Relaxed structures: Pm-3m FeCo(110) on Im-3m Mo(110)

2 cells of FeCo(110) on 3 of Mo(110), with [001] along [1-1-1]; the film is strained by −3.6% and −3.6% in the plane and +3.9% along its normal. The learned potential PET-MAD placed the film on the substrate, for up to three pairs of terminations. DFT then relaxed up to 6 Å on each side of the interface, with the rest of the substrate held and the rest of the film rigid, and the same atoms of each slab alone.

The strained slab of Pm-3m FeCo(110) alone (12 Co and 12 Fe atoms), relaxed in r2SCAN+rVV10:
24
Lattice="2.727 0 0 0 7.713 0 0 0 24" pbc="T T F"
Fe 0.912 3.22 6.881
Fe 0.912 7.076 6.881
Co 2.276 1.292 7.04
Co 2.276 5.148 7.04
Fe 0.912 1.292 8.958
Co 2.276 3.22 8.966
Fe 0.912 5.148 8.958
Co 2.276 7.076 8.966
Co 2.276 1.291 11.007
Fe 0.912 3.22 11.006
Co 2.276 5.148 11.007
Fe 0.912 7.076 11.006
Fe 0.912 1.291 13.039
Co 2.276 3.22 13.039
Fe 0.912 5.148 13.039
Co 2.276 7.076 13.039
Co 2.276 1.291 15.117
Fe 0.912 3.22 15.117
Co 2.276 5.148 15.117
Fe 0.912 7.076 15.117
Fe 0.912 1.291 17.195
Co 2.276 3.22 17.195
Fe 0.912 5.148 17.195
Co 2.276 7.076 17.195
